Relaxed crystal structures

SrMgCo(PO4)2 (P-1), relaxed in r2SCAN+U:
{"group": "P-1", "cell": {"a": 5.5, "b": 6.748, "c": 9.223, "alpha": 110.5, "beta": 101.31, "gamma": 97.89}, "sites": [["Sr", "2i", 0.241, 0.199, 0.4428], ["Mg", "2i", 0.496, 0.4036, 0.1549], ["Co", "2i", 0.1348, 0.8503, 0.0568], ["P", "2i", 0.1101, 0.574, 0.2617], ["P", "2i", 0.3449, 0.0259, 0.8017], ["O", "2i", 0.1226, 0.4108, 0.0965], ["O", "2i", 0.1205, 0.9493, 0.8628], ["O", "2i", 0.1462, 0.4807, 0.7023], ["O", "2i", 0.1549, 0.8033, 0.2635], ["O", "2i", 0.2499, -0.0001, 0.6292], ["O", "2i", 0.3379, 0.5481, 0.3763], ["O", "2i", 0.4544, 0.1159, 0.1874], ["O", "2i", 0.4877, 0.2625, 0.9181]]}

Sr4Mg4HgCo3(PO4)8 (P1), relaxed in r2SCAN+U:
{"group": "P1", "cell": {"a": 8.139, "b": 9.369, "c": 9.441, "alpha": 63.14, "beta": 96.58, "gamma": 101.93}, "sites": [["Sr", "1a", 0.9986, 0.2424, 0.5572], ["Sr", "1a", 0.4898, 0.7232, 0.5544], ["Sr", "1a", 0.5023, 0.248, 0.4459], ["Sr", "1a", -0.0088, 0.7387, 0.4458], ["Mg", "1a", 0.3715, 0.106, 0.8437], ["Mg", "1a", 0.8525, 0.6239, 0.8397], ["Mg", "1a", 0.1204, 0.3361, 0.1513], ["Mg", "1a", 0.6176, 0.8769, 0.1444], ["Hg", "1a", 0.4325, 0.6648, 0.9532], ["Co", "1a", 0.9611, 0.1543, 0.9436], ["Co", "1a", 0.031, 0.8126, 0.0569], ["Co", "1a", 0.5349, 0.315, 0.0586], ["P", "1a", 0.2012, 0.8907, 0.7288], ["P", "1a", 0.7096, 0.3862, 0.7445], ["P", "1a", 0.2788, 0.5797, 0.2844], ["P", "1a", 0.785, 0.086, 0.2673], ["P", "1a", 0.7759, 0.554, 0.1972], ["P", "1a", 0.2836, 0.0386, 0.1967], ["P", "1a", 0.7157, 0.942, 0.7943], ["P", "1a", 0.2137, 0.4161, 0.8016], ["O", "1a", 0.2177, 0.8776, 0.9017], ["O", "1a", 0.7188, 0.3939, 0.9073], ["O", "1a", 0.2521, 0.5384, 0.1393], ["O", "1a", 0.7839, 0.0843, 0.1027], ["O", "1a", 0.1038, -0.0001, 0.132], ["O", "1a", 0.5955, 0.4914, 0.1511], ["O", "1a", 0.3959, 0.4579, 0.857], ["O", "1a", 0.8956, 0.9737, 0.8629], ["O", "1a", 0.958, 0.168, 0.3048], ["O", "1a", 0.4498, 0.6886, 0.279], ["O", "1a", 0.5392, 0.3005, 0.71], ["O", "1a", 0.0289, 0.8039, 0.6994], ["O", "1a", 0.341, 0.8151, 0.7072], ["O", "1a", 0.8479, 0.3003, 0.7405], ["O", "1a", 0.1366, 0.6688, 0.2733], ["O", "1a", 0.6492, 0.1779, 0.2652], ["O", "1a", 0.813, 0.437, 0.367], ["O", "1a", 0.3041, 0.9162, 0.3666], ["O", "1a", 0.6994, 0.0655, 0.6235], ["O", "1a", 0.1806, 0.5428, 0.636], ["O", "1a", 0.24, 0.0754, 0.6243], ["O", "1a", 0.7477, 0.5702, 0.6296], ["O", "1a", 0.2696, 0.4137, 0.427], ["O", "1a", 0.7402, 0.9039, 0.3807], ["O", "1a", 0.1875, 0.2428, 0.8084], ["O", "1a", 0.6858, 0.7683, 0.803], ["O", "1a", 0.3082, 0.2126, 0.1895], ["O", "1a", 0.7918, 0.7287, 0.1847], ["O", "1a", 0.9009, 0.5776, 0.0714], ["O", "1a", 0.4156, 0.0522, 0.081], ["O", "1a", 0.5854, 0.9439, 0.9032], ["O", "1a", 0.0879, 0.3982, 0.9242]]}

Sr4Mg4Co3Sn(PO4)8 (P1), relaxed in r2SCAN+U:
{"group": "P1", "cell": {"a": 8.015, "b": 9.316, "c": 9.566, "alpha": 63.61, "beta": 95.33, "gamma": 100.25}, "sites": [["Sr", "1a", 0.9986, 0.2424, 0.5572], ["Sr", "1a", 0.4803, 0.7158, 0.5442], ["Sr", "1a", 0.5001, 0.242, 0.4523], ["Sr", "1a", -0.0139, 0.7351, 0.4472], ["Mg", "1a", 0.365, 0.1017, 0.8417], ["Mg", "1a", 0.8613, 0.6067, 0.8427], ["Mg", "1a", 0.0819, 0.344, 0.1409], ["Mg", "1a", 0.6038, 0.8731, 0.1295], ["Sn", "1a", 0.4331, 0.66, 0.958], ["Co", "1a", 0.949, 0.1457, 0.9412], ["Co", "1a", 0.0261, 0.7968, 0.0612], ["Co", "1a", 0.5199, 0.2971, 0.0686], ["P", "1a", 0.1973, 0.8862, 0.7259], ["P", "1a", 0.698, 0.3799, 0.747], ["P", "1a", 0.2774, 0.565, 0.2961], ["P", "1a", 0.7737, 0.0709, 0.2724], ["P", "1a", 0.7746, 0.5356, 0.1967], ["P", "1a", 0.2671, 0.0301, 0.1874], ["P", "1a", 0.7218, 0.9402, 0.7908], ["P", "1a", 0.1997, 0.4251, 0.8044], ["O", "1a", 0.2093, 0.8647, 0.8991], ["O", "1a", 0.6986, 0.3832, 0.9081], ["O", "1a", 0.2533, 0.4983, 0.1722], ["O", "1a", 0.7768, 0.071, 0.1094], ["O", "1a", 0.0894, -0.0154, 0.1252], ["O", "1a", 0.5966, 0.4709, 0.1525], ["O", "1a", 0.3803, 0.4691, 0.8645], ["O", "1a", 0.9009, 0.9698, 0.8608], ["O", "1a", 0.9431, 0.1599, 0.3047], ["O", "1a", 0.4456, 0.6827, 0.2746], ["O", "1a", 0.5279, 0.3009, 0.7076], ["O", "1a", 0.0257, 0.8033, 0.6937], ["O", "1a", 0.3419, 0.8131, 0.7011], ["O", "1a", 0.8398, 0.291, 0.7438], ["O", "1a", 0.1276, 0.6551, 0.2765], ["O", "1a", 0.6266, 0.1555, 0.2725], ["O", "1a", 0.8069, 0.4301, 0.3684], ["O", "1a", 0.2885, 0.9144, 0.357], ["O", "1a", 0.7093, 0.0573, 0.6198], ["O", "1a", 0.1733, 0.5434, 0.6371], ["O", "1a", 0.2368, 0.0727, 0.632], ["O", "1a", 0.7435, 0.5629, 0.6364], ["O", "1a", 0.2813, 0.4169, 0.4522], ["O", "1a", 0.7382, 0.8902, 0.3856], ["O", "1a", 0.1812, 0.2469, 0.8248], ["O", "1a", 0.6921, 0.7614, 0.8118], ["O", "1a", 0.281, 0.2078, 0.1667], ["O", "1a", 0.785, 0.7168, 0.1654], ["O", "1a", 0.9072, 0.5415, 0.0826], ["O", "1a", 0.4064, 0.0372, 0.078], ["O", "1a", 0.5891, 0.9608, 0.8879], ["O", "1a", 0.0646, 0.4263, 0.9116]]}

Sr4Mg4Co3Sn(PO4)8 (P1), relaxed in r2SCANh:
{"group": "P1", "cell": {"a": 7.987, "b": 9.293, "c": 9.551, "alpha": 63.6, "beta": 95.33, "gamma": 100.25}, "sites": [["Sr", "1a", 0.9986, 0.2424, 0.5572], ["Sr", "1a", 0.4799, 0.7157, 0.5436], ["Sr", "1a", 0.4998, 0.2424, 0.4517], ["Sr", "1a", -0.0142, 0.7348, 0.4468], ["Mg", "1a", 0.365, 0.1014, 0.8415], ["Mg", "1a", 0.8614, 0.6068, 0.8424], ["Mg", "1a", 0.0813, 0.3444, 0.1404], ["Mg", "1a", 0.6038, 0.8731, 0.1287], ["Sn", "1a", 0.4331, 0.6592, 0.9577], ["Co", "1a", 0.9492, 0.1458, 0.9408], ["Co", "1a", 0.0265, 0.797, 0.0612], ["Co", "1a", 0.5196, 0.2967, 0.0687], ["P", "1a", 0.1968, 0.8862, 0.7258], ["P", "1a", 0.6977, 0.3796, 0.7474], ["P", "1a", 0.2779, 0.5647, 0.2964], ["P", "1a", 0.7737, 0.0708, 0.2715], ["P", "1a", 0.7754, 0.5355, 0.1956], ["P", "1a", 0.2671, 0.0301, 0.1864], ["P", "1a", 0.7215, 0.9404, 0.7907], ["P", "1a", 0.1994, 0.4252, 0.8044], ["O", "1a", 0.2077, 0.865, 0.8984], ["O", "1a", 0.6976, 0.3829, 0.9083], ["O", "1a", 0.2544, 0.4954, 0.1749], ["O", "1a", 0.7776, 0.071, 0.1088], ["O", "1a", 0.0896, -0.0154, 0.124], ["O", "1a", 0.5976, 0.471, 0.1509], ["O", "1a", 0.3799, 0.4695, 0.8643], ["O", "1a", 0.9005, 0.9703, 0.8606], ["O", "1a", 0.943, 0.1596, 0.3041], ["O", "1a", 0.4461, 0.6825, 0.2743], ["O", "1a", 0.5278, 0.3008, 0.7076], ["O", "1a", 0.0253, 0.8037, 0.693], ["O", "1a", 0.3414, 0.8123, 0.7017], ["O", "1a", 0.8396, 0.2906, 0.7446], ["O", "1a", 0.1282, 0.6555, 0.2752], ["O", "1a", 0.6266, 0.1557, 0.2714], ["O", "1a", 0.8071, 0.4305, 0.3674], ["O", "1a", 0.2881, 0.9148, 0.3561], ["O", "1a", 0.7091, 0.057, 0.6198], ["O", "1a", 0.1728, 0.5434, 0.6373], ["O", "1a", 0.237, 0.0725, 0.6317], ["O", "1a", 0.7435, 0.5625, 0.6371], ["O", "1a", 0.2817, 0.4182, 0.4535], ["O", "1a", 0.7377, 0.8902, 0.3844], ["O", "1a", 0.1808, 0.247, 0.8251], ["O", "1a", 0.6916, 0.7613, 0.8126], ["O", "1a", 0.2813, 0.2079, 0.165], ["O", "1a", 0.7858, 0.7168, 0.1637], ["O", "1a", 0.9083, 0.5407, 0.0824], ["O", "1a", 0.4066, 0.0366, 0.0777], ["O", "1a", 0.5886, 0.9611, 0.8872], ["O", "1a", 0.0645, 0.4267, 0.9113]]}

Sr4Mg4HgCo3(PO4)8 (P1), relaxed in r2SCANh:
{"group": "P1", "cell": {"a": 8.037, "b": 9.296, "c": 9.469, "alpha": 63.3, "beta": 95.82, "gamma": 100.9}, "sites": [["Sr", "1a", 0.9986, 0.2424, 0.5572], ["Sr", "1a", 0.4899, 0.7241, 0.5522], ["Sr", "1a", 0.4994, 0.2417, 0.4492], ["Sr", "1a", -0.0085, 0.7419, 0.447], ["Mg", "1a", 0.3654, 0.1065, 0.845], ["Mg", "1a", 0.866, 0.6104, 0.8464], ["Mg", "1a", 0.1001, 0.3528, 0.142], ["Mg", "1a", 0.6196, 0.8752, 0.1432], ["Hg", "1a", 0.4367, 0.6654, 0.9546], ["Co", "1a", 0.9567, 0.1539, 0.9405], ["Co", "1a", 0.0297, 0.8059, 0.0621], ["Co", "1a", 0.5261, 0.3118, 0.0586], ["P", "1a", 0.2029, 0.8894, 0.7315], ["P", "1a", 0.7037, 0.3843, 0.7447], ["P", "1a", 0.2825, 0.5781, 0.2877], ["P", "1a", 0.7815, 0.0846, 0.2673], ["P", "1a", 0.7777, 0.5432, 0.1988], ["P", "1a", 0.2748, 0.0418, 0.1929], ["P", "1a", 0.7218, 0.936, 0.7984], ["P", "1a", 0.2066, 0.4252, 0.8005], ["O", "1a", 0.217, 0.8717, 0.9045], ["O", "1a", 0.7104, 0.3908, 0.9065], ["O", "1a", 0.2606, 0.5359, 0.1448], ["O", "1a", 0.7844, 0.0832, 0.1042], ["O", "1a", 0.0969, -0.0047, 0.1306], ["O", "1a", 0.5978, 0.4862, 0.15], ["O", "1a", 0.3885, 0.4619, 0.8578], ["O", "1a", 0.9013, 0.9711, 0.8659], ["O", "1a", 0.9522, 0.1695, 0.3034], ["O", "1a", 0.452, 0.6893, 0.2807], ["O", "1a", 0.5334, 0.3, 0.71], ["O", "1a", 0.0319, 0.8034, 0.7003], ["O", "1a", 0.3471, 0.8175, 0.7067], ["O", "1a", 0.8438, 0.2956, 0.7423], ["O", "1a", 0.135, 0.6653, 0.2761], ["O", "1a", 0.6392, 0.1727, 0.2655], ["O", "1a", 0.808, 0.4309, 0.3706], ["O", "1a", 0.2986, 0.9226, 0.363], ["O", "1a", 0.7041, 0.0573, 0.6277], ["O", "1a", 0.1796, 0.5461, 0.6318], ["O", "1a", 0.2392, 0.0755, 0.632], ["O", "1a", 0.7458, 0.5674, 0.6302], ["O", "1a", 0.2745, 0.4138, 0.4312], ["O", "1a", 0.7405, 0.9019, 0.3796], ["O", "1a", 0.1801, 0.2469, 0.818], ["O", "1a", 0.6962, 0.7602, 0.8131], ["O", "1a", 0.2916, 0.2176, 0.1795], ["O", "1a", 0.7946, 0.7227, 0.1758], ["O", "1a", 0.9099, 0.5525, 0.0834], ["O", "1a", 0.4112, 0.0543, 0.0792], ["O", "1a", 0.5885, 0.9415, 0.9049], ["O", "1a", 0.0758, 0.4241, 0.9121]]}

Sr4Mg3BeCo4(PO4)8 (P1), relaxed in r2SCAN+U:
{"group": "P1", "cell": {"a": 8.073, "b": 9.261, "c": 9.358, "alpha": 63.03, "beta": 96.58, "gamma": 102.83}, "sites": [["Sr", "1a", 0.9986, 0.2424, 0.5572], ["Sr", "1a", 0.4979, 0.7502, 0.5535], ["Sr", "1a", 0.4959, 0.2436, 0.4594], ["Sr", "1a", -0.0079, 0.7446, 0.4464], ["Be", "1a", 0.3458, 0.1411, 0.8736], ["Mg", "1a", 0.8845, 0.6009, 0.8702], ["Mg", "1a", 0.1208, 0.3827, 0.1581], ["Mg", "1a", 0.6485, 0.8659, 0.1568], ["Co", "1a", 0.4749, 0.675, 0.9421], ["Co", "1a", 0.9513, 0.1682, 0.9387], ["Co", "1a", 0.056, 0.8415, 0.048], ["Co", "1a", 0.5269, 0.3272, 0.0639], ["P", "1a", 0.22, 0.9138, 0.7313], ["P", "1a", 0.6793, 0.3762, 0.7468], ["P", "1a", 0.2923, 0.6092, 0.2557], ["P", "1a", 0.7826, 0.0978, 0.2658], ["P", "1a", 0.7897, 0.5495, 0.2061], ["P", "1a", 0.2707, 0.0658, 0.1953], ["P", "1a", 0.7297, 0.9264, 0.8041], ["P", "1a", 0.2103, 0.4408, 0.807], ["O", "1a", 0.2453, 0.9601, 0.878], ["O", "1a", 0.7052, 0.4043, 0.9], ["O", "1a", 0.282, 0.6102, 0.0883], ["O", "1a", 0.7742, 0.0977, 0.0989], ["O", "1a", 0.0879, 0.015, 0.1401], ["O", "1a", 0.607, 0.512, 0.1415], ["O", "1a", 0.3905, 0.4898, 0.8664], ["O", "1a", 0.9123, 0.9814, 0.8594], ["O", "1a", 0.9535, 0.1885, 0.2989], ["O", "1a", 0.4664, 0.693, 0.292], ["O", "1a", 0.5047, 0.2614, 0.7505], ["O", "1a", 0.0513, 0.7933, 0.7431], ["O", "1a", 0.3654, 0.8324, 0.7318], ["O", "1a", 0.8241, 0.296, 0.7406], ["O", "1a", 0.1554, 0.6986, 0.2588], ["O", "1a", 0.6376, 0.1753, 0.274], ["O", "1a", 0.8059, 0.4319, 0.381], ["O", "1a", 0.3052, 0.9393, 0.3619], ["O", "1a", 0.6996, 0.048, 0.6327], ["O", "1a", 0.1839, 0.5569, 0.633], ["O", "1a", 0.2205, 0.0773, 0.583], ["O", "1a", 0.6946, 0.5479, 0.6051], ["O", "1a", 0.2467, 0.4236, 0.3705], ["O", "1a", 0.7511, 0.9098, 0.3785], ["O", "1a", 0.1902, 0.2604, 0.8235], ["O", "1a", 0.7076, 0.7503, 0.8134], ["O", "1a", 0.2966, 0.2403, 0.1899], ["O", "1a", 0.825, 0.7304, 0.187], ["O", "1a", 0.9218, 0.5448, 0.1004], ["O", "1a", 0.3961, 0.0943, 0.0636], ["O", "1a", 0.6057, 0.9031, 0.9306], ["O", "1a", 0.0733, 0.4275, 0.9198]]}

Sr4CaMg4Co3(PO4)8 (P1), relaxed in r2SCAN+U:
{"group": "P1", "cell": {"a": 8.016, "b": 9.281, "c": 9.521, "alpha": 63.38, "beta": 95.27, "gamma": 100.32}, "sites": [["Sr", "1a", 0.9986, 0.2424, 0.5572], ["Sr", "1a", 0.4804, 0.7107, 0.5491], ["Sr", "1a", 0.4986, 0.2302, 0.4585], ["Sr", "1a", -0.0125, 0.737, 0.4472], ["Mg", "1a", 0.3621, 0.0976, 0.8473], ["Mg", "1a", 0.8644, 0.5996, 0.8483], ["Mg", "1a", 0.0868, 0.3467, 0.1411], ["Mg", "1a", 0.6168, 0.874, 0.1436], ["Ca", "1a", 0.435, 0.6681, 0.9539], ["Co", "1a", 0.9538, 0.1447, 0.9417], ["Co", "1a", 0.0283, 0.7918, 0.0649], ["Co", "1a", 0.5178, 0.3073, 0.0647], ["P", "1a", 0.2014, 0.8806, 0.7314], ["P", "1a", 0.6976, 0.3765, 0.7457], ["P", "1a", 0.2787, 0.5667, 0.2864], ["P", "1a", 0.776, 0.0775, 0.2701], ["P", "1a", 0.7703, 0.5351, 0.2], ["P", "1a", 0.2709, 0.0317, 0.1908], ["P", "1a", 0.7233, 0.9263, 0.8012], ["P", "1a", 0.2013, 0.4236, 0.804], ["O", "1a", 0.2208, 0.8502, 0.9088], ["O", "1a", 0.6982, 0.3837, 0.9056], ["O", "1a", 0.2529, 0.5205, 0.1483], ["O", "1a", 0.7829, 0.0801, 0.1061], ["O", "1a", 0.0938, -0.0175, 0.1298], ["O", "1a", 0.5917, 0.486, 0.145], ["O", "1a", 0.379, 0.4697, 0.8625], ["O", "1a", 0.9025, 0.9606, 0.8695], ["O", "1a", 0.9466, 0.1594, 0.3089], ["O", "1a", 0.4459, 0.6855, 0.2664], ["O", "1a", 0.5275, 0.2929, 0.7103], ["O", "1a", 0.0291, 0.7976, 0.7], ["O", "1a", 0.3463, 0.8139, 0.6998], ["O", "1a", 0.8392, 0.2862, 0.745], ["O", "1a", 0.1281, 0.6501, 0.2824], ["O", "1a", 0.6321, 0.166, 0.2685], ["O", "1a", 0.7965, 0.4209, 0.3716], ["O", "1a", 0.2939, 0.9154, 0.3616], ["O", "1a", 0.7081, 0.0493, 0.6313], ["O", "1a", 0.1738, 0.5384, 0.6335], ["O", "1a", 0.2347, 0.0689, 0.6422], ["O", "1a", 0.7415, 0.5592, 0.6298], ["O", "1a", 0.2823, 0.4086, 0.436], ["O", "1a", 0.732, 0.8935, 0.3785], ["O", "1a", 0.1816, 0.2434, 0.8264], ["O", "1a", 0.6944, 0.7498, 0.8182], ["O", "1a", 0.2819, 0.2097, 0.1712], ["O", "1a", 0.7911, 0.7153, 0.1773], ["O", "1a", 0.9052, 0.5393, 0.0875], ["O", "1a", 0.4108, 0.0417, 0.0803], ["O", "1a", 0.5868, 0.9317, 0.9069], ["O", "1a", 0.0631, 0.4242, 0.9102]]}

Sr4Mg3CdCo4(PO4)8 (P1), relaxed in r2SCAN+U:
{"group": "P1", "cell": {"a": 8.027, "b": 9.308, "c": 9.42, "alpha": 63.49, "beta": 96.34, "gamma": 100.84}, "sites": [["Sr", "1a", 0.9986, 0.2424, 0.5572], ["Sr", "1a", 0.5003, 0.7397, 0.5596], ["Sr", "1a", 0.4989, 0.2535, 0.445], ["Sr", "1a", 0.0053, 0.7622, 0.4446], ["Cd", "1a", 0.3965, 0.1247, 0.8479], ["Mg", "1a", 0.8827, 0.6164, 0.8501], ["Mg", "1a", 0.123, 0.3814, 0.1535], ["Mg", "1a", 0.6265, 0.8766, 0.1617], ["Co", "1a", 0.4702, 0.6758, 0.9452], ["Co", "1a", 0.9637, 0.1723, 0.9399], ["Co", "1a", 0.0388, 0.8258, 0.0642], ["Co", "1a", 0.535, 0.3294, 0.0622], ["P", "1a", 0.2094, 0.8965, 0.736], ["P", "1a", 0.7145, 0.4094, 0.731], ["P", "1a", 0.2925, 0.5973, 0.2669], ["P", "1a", 0.7917, 0.1016, 0.2622], ["P", "1a", 0.7861, 0.5564, 0.1996], ["P", "1a", 0.2854, 0.054, 0.2052], ["P", "1a", 0.7212, 0.9376, 0.8074], ["P", "1a", 0.2126, 0.4486, 0.8053], ["O", "1a", 0.2103, 0.8934, 0.9022], ["O", "1a", 0.7069, 0.403, 0.8976], ["O", "1a", 0.2877, 0.5931, 0.1036], ["O", "1a", 0.7873, 0.0972, 0.099], ["O", "1a", 0.1076, 0.0135, 0.1369], ["O", "1a", 0.6053, 0.5169, 0.1349], ["O", "1a", 0.393, 0.487, 0.8701], ["O", "1a", 0.9015, 0.9847, 0.8664], ["O", "1a", 0.9655, 0.181, 0.3002], ["O", "1a", 0.4661, 0.6776, 0.3049], ["O", "1a", 0.5415, 0.3482, 0.6724], ["O", "1a", 0.0385, 0.8119, 0.6996], ["O", "1a", 0.3555, 0.8124, 0.735], ["O", "1a", 0.8463, 0.3085, 0.7359], ["O", "1a", 0.1548, 0.69, 0.2684], ["O", "1a", 0.6549, 0.1951, 0.264], ["O", "1a", 0.8069, 0.4386, 0.3722], ["O", "1a", 0.3037, 0.9421, 0.3803], ["O", "1a", 0.69, 0.0582, 0.6375], ["O", "1a", 0.1929, 0.5652, 0.6322], ["O", "1a", 0.2455, 0.0792, 0.6201], ["O", "1a", 0.7709, 0.5921, 0.6283], ["O", "1a", 0.2463, 0.4146, 0.3794], ["O", "1a", 0.7445, 0.9186, 0.3743], ["O", "1a", 0.1859, 0.2706, 0.8221], ["O", "1a", 0.7005, 0.7621, 0.8204], ["O", "1a", 0.3076, 0.2352, 0.1797], ["O", "1a", 0.8099, 0.7345, 0.1828], ["O", "1a", 0.9204, 0.5576, 0.0904], ["O", "1a", 0.4271, 0.046, 0.1092], ["O", "1a", 0.5885, 0.925, 0.9251], ["O", "1a", 0.0769, 0.4467, 0.9138]]}

Sr4Mg4ZnCo3(PO4)8 (P1), relaxed in r2SCAN+U:
{"group": "P1", "cell": {"a": 8.058, "b": 9.273, "c": 9.349, "alpha": 63.44, "beta": 96.48, "gamma": 101.53}, "sites": [["Sr", "1a", 0.9986, 0.2424, 0.5572], ["Sr", "1a", 0.4967, 0.7407, 0.5567], ["Sr", "1a", 0.5003, 0.2564, 0.4451], ["Sr", "1a", -0.002, 0.7523, 0.4442], ["Mg", "1a", 0.3792, 0.1153, 0.8494], ["Mg", "1a", 0.8646, 0.6243, 0.8449], ["Mg", "1a", 0.129, 0.3731, 0.1555], ["Mg", "1a", 0.6193, 0.8808, 0.1515], ["Zn", "1a", 0.4562, 0.6648, 0.9407], ["Co", "1a", 0.9644, 0.169, 0.944], ["Co", "1a", 0.032, 0.8275, 0.0559], ["Co", "1a", 0.5363, 0.3246, 0.063], ["P", "1a", 0.2073, 0.8967, 0.7373], ["P", "1a", 0.7097, 0.3973, 0.7391], ["P", "1a", 0.2871, 0.5994, 0.261], ["P", "1a", 0.7898, 0.0985, 0.2643], ["P", "1a", 0.7798, 0.5612, 0.1969], ["P", "1a", 0.2842, 0.0533, 0.1999], ["P", "1a", 0.7108, 0.9431, 0.8015], ["P", "1a", 0.2169, 0.4345, 0.8035], ["O", "1a", 0.2146, 0.9021, 0.902], ["O", "1a", 0.7146, 0.4012, 0.904], ["O", "1a", 0.281, 0.5956, 0.0957], ["O", "1a", 0.7824, 0.0946, 0.0991], ["O", "1a", 0.103, 0.0128, 0.1372], ["O", "1a", 0.5985, 0.5146, 0.1369], ["O", "1a", 0.3982, 0.4818, 0.8633], ["O", "1a", 0.893, 0.9835, 0.8633], ["O", "1a", 0.9635, 0.1823, 0.2994], ["O", "1a", 0.4603, 0.6822, 0.2981], ["O", "1a", 0.5367, 0.3148, 0.7014], ["O", "1a", 0.0332, 0.813, 0.7027], ["O", "1a", 0.3451, 0.8057, 0.7356], ["O", "1a", 0.8482, 0.3079, 0.7363], ["O", "1a", 0.1489, 0.6893, 0.2634], ["O", "1a", 0.6522, 0.1895, 0.2668], ["O", "1a", 0.8076, 0.4421, 0.3694], ["O", "1a", 0.3065, 0.9355, 0.3734], ["O", "1a", 0.6893, 0.0603, 0.6274], ["O", "1a", 0.1893, 0.5541, 0.6312], ["O", "1a", 0.2511, 0.08, 0.622], ["O", "1a", 0.7525, 0.5822, 0.6265], ["O", "1a", 0.2439, 0.4148, 0.3736], ["O", "1a", 0.746, 0.9151, 0.3788], ["O", "1a", 0.1958, 0.2578, 0.816], ["O", "1a", 0.6846, 0.7639, 0.8187], ["O", "1a", 0.3095, 0.2324, 0.1835], ["O", "1a", 0.8015, 0.7382, 0.1841], ["O", "1a", 0.912, 0.5722, 0.0805], ["O", "1a", 0.4182, 0.0576, 0.0888], ["O", "1a", 0.5788, 0.9425, 0.9118], ["O", "1a", 0.0849, 0.4225, 0.9205]]}
